Relaxed structures from a DFT study of a vacancy of Ga next to interstitial H in InGaZnO4 (P2/m)

They can include metastable forms and reference structures, such as a clean host or a free molecule. Learned potentials proposed many of the starting structures, and made any amorphous part.

A periodic cell (Ga23HIn24O96Zn24, charge -2), relaxed in HSE06:
168
Lattice="-9.4983 3.2922 -8.6329 -2.0037 -9.8765 8.6329 -7.7547 6.5843 8.6329" pbc="T T T"
O -11.457 4.961 -5.438
O -8.592 3.293 -5.316
In -10.528 0.03 -4.357
In -10.525 3.265 -4.359
In -7.64 1.648 -4.312
O -6.663 0.005 -3.308
O -12.419 3.339 -3.277
O -9.564 -1.627 -3.192
O -9.521 1.646 -3.159
Ga -9.553 -1.641 -1.256
Zn -12.441 0.006 -1.311
Zn -6.686 -0.001 -1.325
Ga -3.826 1.658 -1.252
Zn -12.426 3.305 -1.313
Zn -6.71 3.296 -1.321
Ga -9.551 4.929 -1.253
Zn -12.428 6.583 -1.33
Ga -9.543 1.652 -1.238
Ga -15.279 8.231 -1.249
O -10.457 -3.285 -1.038
O -10.456 0.005 -1.009
O -4.717 -0.005 -1.004
O -10.454 3.291 -1.025
O -7.71 -1.648 -0.929
O -7.701 1.642 -0.897
O -13.463 1.661 -0.913
O -13.445 4.947 -0.908
O -9.515 -4.934 0.922
O -3.765 -1.655 0.893
O -9.532 -1.648 0.947
O -0.926 0.212 0.878
O -3.776 1.673 0.93
O -15.287 4.938 0.907
O -9.535 4.939 0.942
O -15.288 8.228 0.927
O -6.768 -3.292 1.047
O -12.541 -3.244 1.033
O -12.539 0.015 1.047
O -9.54 1.659 0.957
O -6.777 -0.006 1.053
O -12.52 3.297 1.068
O -6.806 3.303 1.07
O -12.516 6.588 1.075
Ga -7.687 -4.936 1.243
Ga -7.689 -1.652 1.243
Ga -13.461 -1.626 1.237
Ga -13.457 1.66 1.229
Ga -13.453 4.946 1.226
Zn -10.596 -6.596 1.322
Zn -10.564 -3.308 1.307
Zn -4.774 -3.333 1.317
H -2.879 -1.654 1.3
Zn -10.552 0.003 1.326
Zn -4.777 0.025 1.316
Ga -7.696 1.641 1.265
Zn -16.358 6.6 1.323
Zn -10.539 3.306 1.404
O -7.698 -4.938 3.191
O -7.691 -1.659 3.186
O -13.459 -1.637 3.187
O -13.474 1.645 3.172
O -7.693 1.631 3.2
O -13.49 4.941 3.165
O -13.465 8.234 3.183
O -10.608 -3.296 3.304
O -4.849 -3.3 3.303
O -1.98 -1.645 3.326
O -10.604 0.009 3.317
O -4.845 -0.011 3.297
O -16.367 3.304 3.297
O -4.863 3.287 3.312
O -7.718 4.935 3.268
O -16.355 6.59 3.316
O -10.579 3.321 3.386
O -10.579 6.548 3.397
In -6.762 -6.588 4.308
In -9.639 -4.946 4.318
In -3.877 -4.943 4.316
In -12.508 -3.3 4.318
In -6.744 -3.296 4.309
In -9.628 -1.655 4.299
In -15.386 -1.642 4.298
In -3.843 -1.648 4.328
In -12.513 -0.001 4.305
In -6.739 -0.008 4.308
In -3.876 1.647 4.312
In -15.394 1.655 4.308
In -12.528 3.293 4.273
In -15.399 4.949 4.311
In -12.529 6.584 4.283
In -9.628 1.643 4.37
In -6.755 3.284 4.359
In -9.645 4.933 4.627
O -8.653 -6.586 5.322
O -2.896 -6.565 5.326
O -14.408 -3.275 5.318
O -8.65 -3.301 5.308
O -14.413 0.006 5.309
O -8.638 -0.043 5.305
O -14.424 3.296 5.308
O -5.865 -8.231 5.436
O -11.569 -4.953 5.428
O -5.816 -4.943 5.444
O -2.924 -3.335 5.36
O -11.559 -1.65 5.431
O -5.79 -1.658 5.441
O -11.617 1.642 5.42
O -5.782 1.619 5.441
O -17.29 1.679 5.441
O -8.61 3.212 5.376
O -11.717 4.934 5.42
O -9.741 4.934 7.214
Zn -2.949 -6.565 7.315
Zn -8.709 -3.314 7.301
Zn -14.448 -0.003 7.297
Zn -8.705 -0.031 7.302
Zn -14.437 3.296 7.293
Ga -5.82 -4.934 7.386
Ga -11.562 -1.666 7.384
Ga -5.808 -1.641 7.385
Ga -17.295 1.645 7.398
Ga -11.578 1.622 7.368
Ga -5.8 1.655 7.397
Ga -11.549 4.932 7.369
O -18.154 -0.004 7.53
Zn -8.719 3.285 7.49
O -6.66 3.304 7.52
Zn -8.716 6.58 7.497
O -4.016 -8.157 7.595
O -6.744 -6.569 7.604
O -12.464 -3.309 7.567
O -6.727 -3.286 7.589
O -12.482 -0.029 7.586
O -6.717 0 7.578
O -9.766 1.564 7.576
O -12.47 3.283 7.62
O -9.723 -4.947 7.671
O -3.985 -4.916 7.716
O -15.436 -1.651 7.718
O -9.727 -1.682 7.693
O -15.443 1.651 7.695
O -8.689 3.073 9.503
O -5.81 -4.922 9.576
O -11.557 -1.679 9.573
O -5.806 -1.639 9.556
O -11.529 1.605 9.562
O -8.813 -3.321 9.695
O -8.806 -0.058 9.661
O -14.535 0.001 9.69
Ga -3.924 -8.21 9.878
Ga -9.719 -1.675 9.903
Ga -15.457 -1.646 9.868
Zn -6.832 0.023 9.939
Ga -9.677 1.619 9.882
Zn -6.82 -6.578 9.958
Ga -9.723 -4.948 9.983
Zn -6.832 -3.279 9.959
Zn -12.556 -0.023 9.969
Zn -12.551 -3.317 10.052
O -9.713 -1.648 11.839
O -9.712 1.632 11.828
O -6.872 -3.278 11.943
O -12.606 -0.02 11.961
In -8.763 0.008 12.948
In -8.764 -3.287 12.994
In -11.636 -1.655 13.02
O -10.613 -3.227 14.021
O -7.769 -4.935 14.062

A periodic cell (Ga23HIn24O96Zn24, charge -2), relaxed in DD-r2SCAN (24.7% exact exchange):
168
Lattice="-9.4467 3.2725 -8.5453 -1.9887 -9.8174 8.5453 -7.7065 6.545 8.5453" pbc="T T T"
O -11.393 4.932 -5.396
O -8.541 3.273 -5.274
In -10.468 0.029 -4.333
In -7.597 1.637 -4.276
In -10.466 3.245 -4.333
O -6.625 0.005 -3.277
O -12.346 3.316 -3.252
O -9.512 -1.617 -3.167
O -9.472 1.635 -3.137
Zn -12.366 0.006 -1.301
Zn -6.646 -0.002 -1.311
Zn -12.351 3.283 -1.302
Zn -6.67 3.275 -1.306
Zn -12.354 6.541 -1.316
Ga -9.501 -1.631 -1.247
Ga -9.492 1.64 -1.231
Ga -3.806 1.646 -1.239
Ga -9.499 4.897 -1.241
Ga -15.192 8.181 -1.24
O -10.396 -3.266 -1.034
O -10.396 0.004 -1.003
O -4.69 -0.007 -0.993
O -10.395 3.268 -1.019
O -7.669 -1.638 -0.928
O -7.661 1.63 -0.898
O -13.385 1.65 -0.914
O -13.368 4.915 -0.908
O -9.46 -4.906 0.906
O -9.477 -1.64 0.93
O -3.721 -1.646 0.875
O -0.925 0.201 0.866
O -9.484 1.647 0.941
O -3.755 1.663 0.912
O -15.197 4.91 0.891
O -9.48 4.908 0.921
O -15.194 8.178 0.909
O -6.728 -3.272 1.025
O -12.469 -3.228 1.01
O -12.467 0.013 1.025
O -6.736 -0.008 1.03
O -12.447 3.276 1.048
O -6.768 3.282 1.047
O -12.442 6.547 1.053
Ga -7.641 -4.907 1.216
Ga -13.381 -1.618 1.211
Ga -7.644 -1.643 1.216
Ga -13.376 1.649 1.204
Ga -7.65 1.629 1.238
Ga -13.373 4.916 1.2
Zn -10.533 -6.561 1.292
Zn -10.505 -3.291 1.279
Zn -4.744 -3.308 1.285
H -2.841 -1.644 1.287
Zn -10.493 0.002 1.297
Zn -4.746 0.019 1.284
Zn -16.262 6.564 1.292
Zn -10.479 3.285 1.376
O -7.651 -4.909 3.148
O -13.377 -1.629 3.144
O -7.646 -1.649 3.143
O -13.393 1.634 3.13
O -13.411 4.911 3.122
O -13.383 8.184 3.14
O -4.817 -0.013 3.25
O -7.647 1.619 3.157
O -7.675 4.904 3.224
O -10.545 -3.277 3.26
O -4.82 -3.28 3.256
O -1.97 -1.636 3.27
O -10.541 0.009 3.273
O -16.27 3.284 3.251
O -10.513 3.304 3.345
O -4.834 3.267 3.265
O -16.256 6.55 3.27
O -10.513 6.504 3.356
In -15.294 -1.633 4.245
In -9.571 -1.646 4.249
In -12.453 3.273 4.222
In -12.454 6.544 4.232
In -6.722 -6.549 4.258
In -9.582 -4.917 4.267
In -3.853 -4.913 4.261
In -12.434 -3.281 4.268
In -6.704 -3.276 4.257
In -3.82 -1.638 4.274
In -12.439 -0.002 4.255
In -6.698 -0.009 4.257
In -15.302 1.645 4.255
In -9.57 1.632 4.318
In -3.852 1.635 4.256
In -6.713 3.264 4.304
In -15.308 4.919 4.261
In -9.588 4.903 4.586
O -8.586 -0.044 5.249
O -8.601 -6.547 5.266
O -2.878 -6.525 5.268
O -14.324 -3.257 5.258
O -8.598 -3.282 5.252
O -2.902 -3.315 5.297
O -14.328 0.005 5.251
O -8.553 3.187 5.319
O -14.339 3.275 5.251
O -5.829 -8.184 5.378
O -11.501 -4.926 5.368
O -5.78 -4.914 5.383
O -11.49 -1.641 5.372
O -5.755 -1.649 5.38
O -11.548 1.633 5.363
O -5.745 1.607 5.379
O -17.188 1.668 5.379
O -11.656 4.904 5.363
O -9.681 4.904 7.116
Zn -2.927 -6.526 7.242
Zn -8.653 -3.296 7.23
Zn -14.36 -0.003 7.223
Zn -8.649 -0.031 7.231
Zn -14.348 3.277 7.22
Ga -5.784 -4.905 7.309
Ga -11.494 -1.657 7.309
Ga -5.772 -1.631 7.308
Ga -17.194 1.635 7.319
Ga -11.51 1.613 7.295
Ga -5.764 1.644 7.318
Ga -11.477 4.902 7.296
Zn -8.661 3.267 7.403
O -6.617 3.283 7.44
Zn -8.658 6.539 7.41
O -3.99 -8.111 7.514
O -6.701 -6.53 7.522
O -12.389 -3.29 7.485
O -6.684 -3.266 7.508
O -18.045 -0.005 7.451
O -12.406 -0.029 7.505
O -6.674 -0.001 7.496
O -9.707 1.556 7.497
O -12.394 3.265 7.543
O -9.666 -4.918 7.589
O -3.96 -4.887 7.627
O -9.669 -1.673 7.609
O -15.344 -1.643 7.629
O -15.352 1.641 7.61
O -8.639 3.064 9.403
O -5.77 -4.893 9.471
O -11.487 -1.671 9.468
O -5.766 -1.627 9.452
O -8.752 -0.055 9.55
O -11.46 1.595 9.456
O -8.759 -3.301 9.585
O -14.448 0.001 9.579
Ga -3.899 -8.165 9.76
Zn -6.781 -6.538 9.839
Zn -6.79 -3.259 9.839
Ga -9.657 -1.664 9.785
Ga -15.36 -1.637 9.755
Zn -6.79 0.024 9.822
Ga -9.619 1.612 9.763
Ga -9.663 -4.919 9.864
Zn -12.475 -3.3 9.937
Zn -12.482 -0.024 9.852
O -9.652 -1.638 11.706
O -9.652 1.619 11.694
O -6.827 -3.259 11.808
O -12.529 -0.022 11.828
In -8.707 0.007 12.808
In -8.707 -3.268 12.85
In -11.563 -1.645 12.88
O -7.718 -4.906 13.912
O -10.541 -3.203 13.875

A periodic cell (Ga23HIn24O96Zn24, charge -2), relaxed in r2SCAN:
168
Lattice="-9.5138 3.2959 -8.5977 -2.0024 -9.8877 8.5977 -7.7605 6.5918 8.5977" pbc="T T T"
O -11.473 4.966 -5.436
O -8.602 3.295 -5.315
In -10.544 0.03 -4.361
In -10.541 3.267 -4.361
In -7.651 1.649 -4.301
O -6.672 0.006 -3.29
O -12.433 3.34 -3.267
O -9.58 -1.628 -3.185
O -9.541 1.647 -3.154
Ga -9.569 -1.643 -1.25
Zn -12.454 0.006 -1.307
Zn -6.692 -0.003 -1.315
Zn -12.439 3.308 -1.308
Zn -6.719 3.299 -1.31
Zn -12.442 6.588 -1.323
Ga -9.561 1.653 -1.235
Ga -3.833 1.659 -1.24
Ga -9.568 4.932 -1.245
Ga -15.299 8.24 -1.245
O -10.475 -3.291 -1.036
O -10.475 0.004 -1.004
O -4.725 -0.009 -0.991
O -10.474 3.292 -1.02
O -7.72 -1.651 -0.933
O -7.712 1.642 -0.901
O -13.476 1.663 -0.919
O -13.46 4.951 -0.912
O -9.531 -4.943 0.909
O -9.547 -1.652 0.931
O -3.743 -1.658 0.883
O -0.935 0.187 0.868
O -9.554 1.66 0.943
O -3.784 1.674 0.916
O -15.309 4.946 0.894
O -9.553 4.944 0.924
O -15.306 8.236 0.913
O -12.55 -3.252 1.011
O -6.771 -3.296 1.026
O -12.549 0.013 1.025
O -6.779 -0.009 1.03
O -6.811 3.305 1.049
O -12.529 3.3 1.05
O -12.525 6.595 1.056
Ga -7.695 -4.942 1.22
Ga -7.697 -1.655 1.219
Ga -13.473 -1.63 1.214
Ga -7.703 1.64 1.241
Ga -13.469 1.661 1.207
Ga -13.467 4.951 1.205
Zn -10.611 -6.609 1.295
Zn -10.577 -3.314 1.284
Zn -4.777 -3.331 1.29
H -2.859 -1.657 1.308
Zn -10.566 0.002 1.301
Zn -4.779 0.017 1.289
Zn -16.381 6.611 1.296
Zn -10.553 3.309 1.382
O -13.487 1.645 3.147
O -13.506 4.946 3.139
O -7.707 -4.945 3.164
O -7.701 -1.661 3.159
O -13.472 -1.641 3.16
O -7.703 1.631 3.173
O -7.735 4.94 3.241
O -13.479 8.244 3.158
O -10.619 -3.3 3.273
O -4.854 -3.302 3.269
O -1.986 -1.647 3.274
O -10.615 0.008 3.286
O -4.851 -0.014 3.263
O -16.383 3.307 3.265
O -4.868 3.291 3.277
O -16.37 6.597 3.282
O -10.585 3.329 3.359
O -10.586 6.549 3.371
In -12.54 3.296 4.247
In -6.769 -6.596 4.286
In -9.65 -4.953 4.292
In -3.88 -4.948 4.285
In -12.522 -3.306 4.293
In -6.752 -3.3 4.283
In -9.639 -1.658 4.275
In -3.846 -1.65 4.301
In -15.402 -1.645 4.271
In -12.526 -0.002 4.283
In -6.745 -0.009 4.283
In -9.637 1.643 4.342
In -3.878 1.647 4.279
In -15.41 1.656 4.282
In -6.76 3.287 4.328
In -15.416 4.954 4.289
In -12.542 6.591 4.258
In -9.654 4.938 4.617
O -8.663 -6.593 5.306
O -2.898 -6.571 5.306
O -14.425 -3.282 5.296
O -8.659 -3.306 5.292
O -2.922 -3.338 5.335
O -14.429 0.004 5.29
O -8.648 -0.043 5.289
O -14.439 3.298 5.291
O -5.868 -8.243 5.417
O -11.581 -4.963 5.403
O -5.819 -4.949 5.419
O -11.57 -1.653 5.408
O -5.794 -1.661 5.416
O -11.627 1.645 5.401
O -5.784 1.62 5.413
O -17.309 1.68 5.414
O -8.612 3.206 5.363
O -11.74 4.939 5.4
O -9.744 4.939 7.154
Zn -2.947 -6.572 7.287
Zn -8.715 -3.32 7.277
Zn -14.462 -0.003 7.271
Zn -8.71 -0.031 7.278
Ga -11.591 1.624 7.346
Zn -14.448 3.3 7.268
Ga -11.555 4.937 7.347
Ga -5.826 -4.94 7.359
Ga -11.577 -1.67 7.358
Ga -5.813 -1.642 7.356
Ga -17.316 1.645 7.366
Ga -5.805 1.657 7.365
Zn -8.721 3.292 7.447
O -12.482 -3.314 7.536
O -18.177 -0.006 7.502
O -6.726 0.001 7.545
O -6.669 3.308 7.489
Zn -8.719 6.585 7.455
O -4.014 -8.168 7.57
O -6.754 -6.576 7.574
O -9.732 -4.953 7.645
O -6.738 -3.289 7.56
O -12.499 -0.03 7.557
O -9.771 1.567 7.556
O -12.484 3.29 7.598
O -3.984 -4.922 7.676
O -15.449 -1.655 7.679
O -9.735 -1.685 7.66
O -15.457 1.653 7.659
O -5.813 -4.929 9.525
O -11.571 -1.683 9.523
O -5.808 -1.639 9.507
O -11.544 1.606 9.512
O -8.703 3.101 9.459
O -8.815 -3.325 9.64
O -8.805 -0.055 9.603
O -14.545 0.001 9.633
Ga -3.922 -8.226 9.81
Ga -9.723 -1.675 9.84
Ga -15.468 -1.649 9.813
Ga -9.682 1.626 9.812
Zn -6.827 -6.586 9.896
Ga -9.731 -4.954 9.917
Zn -6.836 -3.282 9.896
Zn -12.57 -0.024 9.909
Zn -6.835 0.024 9.88
Zn -12.563 -3.323 9.996
O -9.721 -1.649 11.773
O -9.72 1.632 11.759
O -6.873 -3.282 11.873
O -12.618 -0.022 11.894
In -8.768 -3.291 12.926
In -8.768 0.009 12.884
In -11.644 -1.656 12.957
O -7.773 -4.941 14
O -10.613 -3.222 13.971
